Relaxed structures: amorphous Zn50Ge30Si20 oxide

A learned potential made each cell by melting and quenching, and DFT then relaxed it at 0 K.

A cell of the glass, with its volume free (Ge12O60Si8Zn20), relaxed in r2SCAN+rVV10:
100
Lattice="10.8018 0 0 0 10.8018 0 0 0 10.8018" pbc="T T T"
O -0.001 4.551 0.145
O 10.083 7.656 0.362
Zn 3.032 3.12 0.555
O 3.214 1.149 0.741
O 4.513 7.225 0.713
O 1.691 7.771 0.904
Zn 5.242 1.177 1.093
O 6.905 2.318 1.276
O 0.955 10.41 1.288
Zn 6.189 6.738 1.414
Ge 0.158 8.767 1.419
Ge 3.245 7.971 1.651
O 9.33 9.854 1.683
Si 2.442 0.191 1.774
Ge 0.172 3.896 1.843
O 4.534 3.468 1.873
O 7.045 5.092 1.862
O 9.872 2.601 2.015
O 1.915 3.806 1.964
O 7.761 7.666 2.004
O 3.408 9.672 2.006
Zn 10.229 0.813 2.385
Ge 6.24 3.59 2.353
Si 8.097 9.16 2.536
O 6.845 10.193 2.452
Zn 8.802 6.046 2.637
O 10.721 5.4 2.699
O 4.788 0.952 3.097
O 2.075 1.078 3.082
O 0.036 8.157 3.064
Zn 3.338 2.584 3.212
O 3.149 7.035 3.184
Zn 1.731 5.572 3.545
Ge 5.542 10.315 3.615
O 5.119 8.607 3.725
O 6.07 3.414 4.125
O 8.542 9.064 4.125
O 10.395 0.208 4.224
O 8.624 5.62 4.44
Si 4.258 7.408 4.397
Ge 10.426 9.251 4.419
O 2.816 4.027 4.468
O 5.242 6.149 4.509
O 1.557 9.435 4.768
Zn 1.446 0.599 4.916
Zn 4.534 4.512 5.334
Zn 7.03 5.952 5.281
O 1.293 6.389 5.295
O 6.151 10.475 5.304
Zn 10.23 5.842 5.408
O 0.357 3.891 5.672
Zn 6.732 2.796 5.827
Si 1.908 3.479 5.802
O 3.502 7.733 5.765
Ge 1.7 8.018 5.833
O 10.458 8.229 5.885
Zn 7.643 9.137 5.939
O 2.207 1.922 5.951
O 8.4 2.34 6.579
O 6.1 4.576 6.606
O 7.398 7.382 6.615
Ge 5.209 0.112 6.764
O 3.616 10.263 6.827
O 2.866 4.337 6.874
O 8.906 10.214 6.884
O 5.293 1.83 6.964
Zn 9.838 3.658 7.118
O 9.208 5.495 7.137
O 1.63 8.712 7.527
Ge 8.838 0.987 7.585
Zn 10.34 9.022 7.716
O 10.551 1.372 7.828
Si 8.297 6.655 7.791
O 6.24 10.056 7.893
Si 2.826 9.694 8.162
Ge 5.993 4.895 8.361
O 0.798 3.998 8.519
Ge 2.591 4.629 8.596
O 4.394 5.561 8.632
O 9.236 7.686 8.585
O 2.165 0.229 8.827
Zn 4.726 2.186 8.876
O 7.207 6.046 8.873
O 7.883 0.904 9.11
O 3.744 8.956 9.21
Ge 0.537 0.638 9.258
O 9.173 3.323 9.266
O 6.173 3.454 9.298
O 2.118 6.121 9.417
Si 6.643 10.592 9.4
O 3.226 3.241 9.49
O 10.44 9.978 9.511
Zn 3.854 7.155 9.552
Si 10.695 3.435 9.741
O 5.45 0.724 9.985
Zn 8.844 8.765 10.171
Zn 7.677 2.725 10.326
O 7.119 9.42 10.349
O 0.506 2.023 10.358
Zn 0.583 6.453 10.458

A cell of the glass, with its volume free (Ge12O60Si8Zn20), relaxed in r2SCAN+rVV10:
100
Lattice="11.1015 0 0 0 11.1015 0 0 0 11.1015" pbc="T T T"
O 9.255 2.415 0.084
Zn 8.468 8.841 0.098
O 3.54 2.063 0.37
O 2.779 5.806 0.453
Zn 7.387 2.632 0.585
Zn 10.512 3.781 0.636
O 9.043 5.141 0.576
Zn 6.004 7.309 0.655
Ge 3.056 0.497 0.982
Zn 2.389 4.083 1.097
O 10.063 8.843 1.11
Zn 0.319 10.897 1.145
O 2.28 8.348 1.19
O 4.283 10.41 1.433
O 7.011 8.825 1.518
Si 2.976 6.927 1.586
O 6.614 5.717 1.922
O 4.521 7.273 1.945
O 1.834 0.911 2.184
Ge 8.064 4.838 2.189
O 7.909 3.139 2.316
O 0.327 3.942 2.306
Si 10.323 8.919 2.704
O 5.051 1.325 2.84
O 3.069 3.571 2.785
O 0.219 10.187 2.869
O 2.282 6.447 2.975
Ge 4.854 10.692 3.09
Ge 7.294 8.795 3.252
Zn 5.373 6.285 3.361
O 11.059 7.631 3.352
Zn 1.379 2.513 3.466
O 9.136 5.357 3.493
O 8.964 9.142 3.584
Ge 4.139 2.546 3.688
Ge 10.629 4.484 3.797
O 6.319 10.158 3.888
Zn 1.826 10.667 3.928
Si 1.194 6.891 4.058
O 6.718 7.462 4.236
O 3.677 10.077 4.242
O 5.429 3.437 4.486
O 2.842 1.703 4.595
O 10.894 3.014 4.716
O 0.569 5.547 4.741
O 4.336 5.766 4.904
O 1.889 7.785 5.221
O 0.69 10.336 5.439
Si 4.966 4.457 5.675
Zn 4.768 9.86 5.948
Zn 3.505 7.123 6.005
Zn 6.703 7.081 6.18
O 3.767 3.674 6.463
O 6.185 5.102 6.546
Zn 0.643 8.63 6.48
Zn 2.969 1.799 6.559
Zn 11.069 3.477 6.628
O 4.501 0.54 6.668
O 5.047 8.14 6.744
Ge 0.204 0.173 6.825
O 0.994 1.732 6.81
O 9.531 0.121 6.907
O 9.494 4.648 6.995
O 6.71 2.419 7.185
O 8.284 7.029 7.184
Zn 7.667 4.018 7.254
O 10.988 7 7.252
Si 9.587 6.22 7.566
O 6.818 10.594 7.559
Ge 5.885 1.018 7.661
Zn 3.024 4.704 7.868
O 2.957 6.597 7.867
O 0.718 10.03 7.973
O 1.123 4.241 8.208
Ge 8.449 10.683 8.191
Zn 4.509 7.612 8.641
Zn 1.193 6.688 8.682
O 2.598 2.195 8.979
O 10.863 2.152 9.071
O 4.423 4.003 9.086
O 8.421 1.016 9.243
O 9.765 6 9.239
O 5.23 1.09 9.319
Si 1.17 2.979 9.277
O 8.916 9.369 9.252
O 7.477 4.773 9.462
Zn 10.842 9.522 9.571
Ge 4.22 2.382 9.876
O 1.075 8.169 9.889
O 3.996 8.931 9.874
Si 9.77 1.411 10.045
Ge 5.751 4.784 9.99
O 5.244 6.419 10.102
Si 8.515 5.839 10.255
O 7.735 7.163 10.627
Ge 2.48 8.932 10.649
O 10.476 0.102 10.666
O 1.104 3.487 10.816
O 5.76 3.3 10.979
O 2.036 10.671 10.952

A cell of the glass, with its volume free (Ge12O60Si8Zn20), relaxed in r2SCAN+rVV10:
100
Lattice="10.914 0 0 0 10.914 0 0 0 10.914" pbc="T T T"
O 7.618 9.183 0.035
O 4.689 3.335 0.067
Ge 4.913 1.638 0.172
Zn 10.174 6.755 0.159
Zn 3.441 7.509 0.359
O 2.563 9.159 0.42
Si 1.056 9.579 0.42
Zn 6.862 7.286 0.572
O 2.103 4.418 0.706
Zn 6.482 4.198 0.792
O 10.893 8.468 0.842
O 5.186 8.153 0.997
Zn 7.803 10.876 0.957
O 3.708 0.782 1.115
O 0.74 0.087 1.17
O 6.416 1.578 1.155
O 8.56 6.996 1.361
O 8.386 3.638 1.463
O 10.902 5.624 1.842
O 2.669 6.815 2.041
Zn 9.388 8.694 2.1
Ge 1.673 5.371 2.156
O 9.179 10.593 2.396
Ge 5.49 8.996 2.486
O 6.552 10.342 2.598
O 5.67 3.859 2.65
Ge 3.531 0.461 2.83
Ge 6.105 2.166 2.84
Zn 0.039 0.654 2.905
Zn 9.265 6.048 2.873
Si 8.852 3.238 2.963
O 10.281 2.517 3.172
O 3.866 9.604 3.168
O 6.245 7.679 3.382
O 2.09 1.1 3.531
O 7.725 2.081 3.482
Zn 2.765 7.945 3.596
O 4.792 1.391 3.693
O 2.248 4.637 3.662
O 9.607 7.731 3.85
O 8.728 4.563 3.883
Zn 8.091 10.836 3.939
Zn 4.979 4.649 4.248
Zn 2.317 2.811 4.442
O 4.162 6.748 4.617
Si 5.771 7.088 4.825
O 10.589 0.44 4.917
O 1.364 7.459 4.869
Zn 10.402 2.423 5.231
O 6.436 5.657 5.164
Zn 2.466 5.813 5.31
Ge 10.549 7.558 5.304
O 3.834 3.825 5.638
O 7.791 0.436 5.668
Zn 8.256 4.943 5.796
O 6.202 8.266 5.848
O 6.26 2.698 5.939
O 1.101 3.098 5.868
O 8.795 2.99 6.061
O 10.021 6.121 6.196
Si 7.642 1.88 6.323
O 10.106 8.89 6.396
Ge 10.664 10.549 6.441
Ge 4.876 3.146 6.88
O 1.39 10.402 7.065
O 2.27 5.818 7.247
Zn 1.684 3.911 7.36
O 4.069 7.717 7.434
Ge 5.567 8.596 7.421
O 5.32 10.32 7.402
O 4.068 1.761 7.589
O 10.041 0.711 7.732
O 7.944 5.321 7.793
O 7.564 1.634 7.949
Zn 9.756 6.159 8.11
O 5.203 4.338 8.176
Si 2.856 6.985 8.216
O 8.135 10.005 8.27
Si 4.467 0.38 8.358
O 1.765 8.166 8.487
Si 1.772 9.785 8.502
Si 8.628 0.589 8.563
O 6.517 7.908 8.702
O 3.166 10.501 8.87
Ge 6.795 4.83 8.98
O 2.155 3.609 9.132
Ge 8.004 8.659 9.338
O 9.306 7.536 9.362
O 5.343 0.724 9.685
O 10.858 5.457 9.701
O 3.307 6.391 9.669
O 0.709 10.147 9.72
Zn 3.801 4.527 9.823
O 7.28 3.446 9.915
O 8.899 0.874 10.17
Ge 0.949 4.156 10.303
O 6.242 5.746 10.427
Zn 0.016 0.938 10.48
O 10.793 2.802 10.551
Zn 8.903 2.939 10.641

A cell of the glass, with its volume free (Ge12O60Si8Zn20), relaxed in r2SCAN+rVV10:
100
Lattice="10.9106 0 0 0 10.9106 0 0 0 10.9106" pbc="T T T"
O 10.551 7.455 0.334
O 5.15 6.613 0.374
O 4.493 3.523 0.592
O 6.161 1.39 0.795
O 9.546 4.715 0.836
Zn 3.464 7.049 1.136
O 7.018 3.889 1.293
Ge 10.295 1.16 1.409
Si 5.762 2.874 1.371
O 8.895 2.191 1.555
O 6.908 9.261 1.57
O 10.038 10.344 1.616
Si 8.591 3.801 1.724
O 1.864 5.912 1.73
Ge 0.461 6.978 1.772
Zn 6.874 0.454 2.327
O 0.61 1.964 2.323
O 1.299 8.413 2.47
O 2.83 0.488 2.795
O 5.4 2.636 2.944
O 4.617 7.822 2.856
O 10.214 6.641 3.089
Ge 6.111 8.695 3.072
Si 1.875 1.644 3.289
O 8.715 4.331 3.266
Zn 9.197 9.453 3.263
O 2.675 3.085 3.371
O 8.448 0.384 3.465
Zn 1.986 5.04 3.481
O 5.745 10.335 3.62
O 4.019 5.157 3.775
O 7.676 8.228 3.797
Ge 4.306 3.461 4.033
Si 9.812 5.311 3.965
Zn 3.959 10.668 4.066
O 0.262 4.462 4.186
Ge 1.256 8.43 4.21
Zn 4.094 6.946 4.515
O 10.661 9.267 4.619
O 1.302 1.444 4.797
O 1.874 6.896 4.874
O 2.645 9.343 4.889
Si 8.199 0.921 4.981
O 6.922 1.815 5.195
O 9.186 5.858 5.372
Zn 0.107 0.097 5.463
Zn 0.34 2.997 5.459
O 9.615 1.533 5.601
O 4.46 2.932 5.688
O 5.404 8.101 5.685
Zn 7.492 8.232 5.7
O 7.97 10.401 5.814
O 3.944 0.104 6.185
Zn 5.504 1.244 6.311
O 4.038 5.972 6.473
Si 2.819 9.903 6.475
O 1.691 3.978 6.66
O 7.103 6.387 6.654
Zn 2.338 6.969 6.835
Zn 3.611 4.079 6.949
Ge 8.492 5.19 6.867
O 1.295 10.282 6.852
O 10.024 3.982 7.02
Ge 5.449 6.903 6.965
O 7.298 3.84 7.069
O 3.199 8.668 7.484
Si 7.841 10.4 7.473
O 7.77 8.782 7.632
Zn 9.452 2.109 7.711
Ge 0.608 4.684 7.816
O 6.54 0.376 7.878
O 9.169 0.213 8
O 0.497 1.609 8.088
O 0.984 6.376 8.056
Zn 0.075 10.538 8.313
O 9.122 5.866 8.428
O 5.249 7.153 8.701
Ge 6.917 3.506 8.751
O 3.591 4.519 8.823
Zn 8.947 7.763 8.753
O 5.486 2.478 9.088
O 10.541 8.867 9.127
O 8.439 2.893 9.331
Zn 3.904 8.653 9.36
O 0.495 3.98 9.484
Ge 0.988 2.238 9.617
O 6.567 4.996 9.581
Zn 0.992 7.555 9.711
Zn 6.288 0.636 9.83
Ge 3.981 3.238 9.866
Zn 9.4 4.613 9.925
O 2.696 2.027 9.972
Si 6.022 6.44 10.002
O 5.332 9.74 10.108
O 7.362 7.435 10.203
O 8.059 10.148 10.253
O 2.626 7.944 10.523
O 0.008 1.217 10.658
Ge 6.81 9.054 10.746
Zn 9.864 9.4 10.879

A cell of the glass, with its volume free (Ge12O60Si8Zn20), relaxed in r2SCAN+rVV10:
100
Lattice="10.7933 0 0 0 10.7933 0 0 0 10.7933" pbc="T T T"
Si 9.305 3.925 0.004
O 8.212 2.718 0.184
Ge 2.372 10.104 0.454
O 0.04 3.585 0.564
Zn 0.577 7.277 0.625
O 9.083 8.36 0.635
O 4.177 3.159 0.657
O 8.728 5.286 0.696
O 6.216 8.868 0.783
Zn 9.952 10.396 0.808
Si 4.697 8.317 1.19
O 1.003 0.053 1.253
O 3.713 9.582 1.578
Ge 7.768 8.849 1.704
O 8.265 10.493 1.961
O 5.141 1.285 2.052
Ge 0.831 3.38 2.123
O 1.279 8.161 2.092
O 2.267 2.368 2.244
Ge 4.079 2.757 2.37
Zn 8.536 6.046 2.418
O 4.676 7.306 2.447
O 0.816 5.06 2.728
Zn 6.912 0.798 2.801
O 4.484 4.392 2.92
O 7.436 7.611 2.873
O 10.621 2.338 3.091
Zn 1.051 0.702 3.263
Zn 4.31 10.728 3.314
O 9.918 7.285 3.546
Ge 0.405 8.507 3.522
Ge 4.332 5.963 3.568
O 10.475 10.112 3.719
O 7.918 2.061 3.803
O 5.996 9.996 3.932
O 2.6 10.261 4.025
O 4.044 2.021 4.128
Zn 9.432 3.424 4.083
O 8.617 5.157 4.122
O 2.715 6.289 4.187
Si 1.417 5.309 4.268
Zn 6.203 8.05 4.338
O 1.909 3.831 4.595
O 5.646 6.156 4.688
Ge 9.468 6.477 5.127
O 1.125 8.275 5.141
Ge 2.877 2.579 5.268
Si 7.802 2.01 5.417
O 0.27 5.686 5.365
Ge 2.533 9.242 5.449
Zn 9.493 10.12 5.375
O 1.541 1.424 5.492
O 4.049 8.409 5.698
O 6.482 2.873 5.82
Zn 6.622 4.881 5.841
O 7.909 0.427 5.918
Zn 6.067 10.37 5.891
O 9.102 2.849 5.995
O 9.205 8.23 5.952
O 6.446 8.333 6.356
O 8.288 6.082 6.479
O 3.418 3.289 6.748
O 10.531 0.172 6.929
Si 1.251 0.672 6.919
O 4.926 0.668 6.864
O 2.267 10.157 6.971
Ge 7.932 7.792 7.226
Ge 4.666 7.837 7.294
O 5.295 6.192 7.43
Zn 5.84 2.285 7.592
Zn 8.655 3.572 7.735
O 6.819 4.281 7.945
Zn 8.982 0.097 8.031
O 2.999 7.419 7.992
O 1.798 1.647 8.092
Si 2.96 2.822 8.257
Zn 3.918 10.726 8.294
O 7.812 1.798 8.42
O 8.137 9.175 8.372
O 5.048 9.107 8.456
Si 6.21 5.596 8.676
O 7.392 6.8 8.811
O 4.367 2.342 8.892
O 2.331 4.032 9.079
O 9.676 4.145 9.228
Zn 0.763 5.01 9.469
Zn 6.563 9.522 9.568
Ge 2.784 7.455 9.706
O 10.691 6.675 9.784
O 9.246 0.454 10.032
Si 7.932 1.417 10.019
O 5.472 5.37 10.038
O 3.351 0.239 10.143
Zn 8.851 6.864 10.096
O 1.714 8.797 10.232
O 6.558 0.598 10.338
Zn 3.755 4.701 10.457
O 4.275 7.769 10.559
Zn 4.815 1.492 10.708
O 2.289 6.062 10.659

A cell of the glass, with its volume free (Ge12O60Si8Zn20), relaxed in r2SCAN+rVV10:
100
Lattice="10.7165 0 0 0 10.7165 0 0 0 10.7165" pbc="T T T"
O 5.283 4.677 0.143
O 1.274 8.696 0.1
O 3.889 8.477 0.226
Zn 5.663 9.294 0.242
Zn 6.825 5.827 0.32
Si 10.523 8.096 0.437
O 8.445 4.731 0.557
O 9.738 0.69 0.658
Ge 7.962 0.923 0.656
Zn 1.852 3.155 0.673
O 2.623 5.161 1.031
O 6.273 7.479 1.119
O 7.238 10.107 1.098
O 0.413 4.139 1.414
O 3.482 2.361 1.508
Zn 4.237 4.209 1.703
O 2.777 10.597 1.831
O 7.661 1.982 2.042
O 10.165 8.497 1.968
Zn 2.923 8.58 2.026
Zn 9.345 4.096 2.127
Ge 1.341 5.377 2.343
Zn 8.545 9.444 2.416
O 1.78 7.085 2.634
Si 3.163 1.248 2.67
Ge 6.017 7.738 2.821
Zn 0.476 0.223 2.94
O 4.569 8.629 3.203
O 9.327 0.301 3.36
O 1.745 1.626 3.427
O 10.352 5.599 3.385
Si 8.467 1.695 3.492
O 4.809 3.968 3.497
Zn 0.304 7.808 3.629
O 7.419 8.456 3.56
O 4.431 1.043 3.683
O 9.432 2.967 3.663
O 2.118 4.459 3.681
O 6.2 6.227 3.744
O 1.391 9.52 3.993
Zn 5.664 2.429 4.337
O 7.305 1.497 4.628
Zn 4.829 10.034 4.55
Ge 5.275 5.125 4.735
Zn 7.935 7.172 4.913
Zn 1.144 2.491 5.065
Ge 10.164 5.132 5.124
O 9.767 7.938 5.065
Ge 2.364 5.075 5.302
O 8.541 5.459 5.539
Si 1.729 9.96 5.512
O 3.882 6.003 5.556
O 0.968 6.046 5.714
O 6.068 4.03 5.802
O 6.346 9.759 5.791
O 3.288 10.205 5.809
O 0.859 0.626 5.857
O 2.649 3.519 6.076
O 10.553 3.675 6.053
Zn 7.422 0.667 6.444
O 6.752 7.015 6.511
Si 10.166 8.582 6.476
O 1.054 8.89 6.554
O 9.37 10.012 6.627
O 9.007 1.788 7.117
Zn 7.152 5.082 7.114
Ge 6.245 8.572 7.075
Ge 10.4 0.671 7.265
Zn 4.035 6.605 7.648
Zn 4.064 10.36 7.593
O 5.781 0.675 7.733
O 9.715 7.64 7.719
O 4.629 8.439 7.709
O 0.714 2.194 7.818
Zn 2.251 3.251 7.915
Ge 9.906 3.269 7.942
O 8.497 4.349 8.309
O 5.281 5.291 8.283
O 7.193 9.065 8.524
O 2.499 7.001 8.831
O 10.526 0.048 8.914
O 0.137 4.747 8.907
O 2.696 10.109 8.93
Ge 8.569 8.092 8.96
O 5.147 2.739 9.067
Si 5.826 1.292 9.241
O 3.061 4.151 9.332
Si 4.719 4.255 9.391
O 8.017 6.515 9.5
O 9.767 2.559 9.667
Ge 2.653 8.526 9.684
O 7.328 1.447 9.841
Ge 9.348 5.238 9.812
Zn 1.68 5.607 9.969
Si 10.591 1.228 10.056
O 4.969 0.349 10.251
O 9.323 8.818 10.323
O 1.407 1.521 10.52
Zn 3.041 0.45 10.639
O 10.563 6.51 10.714
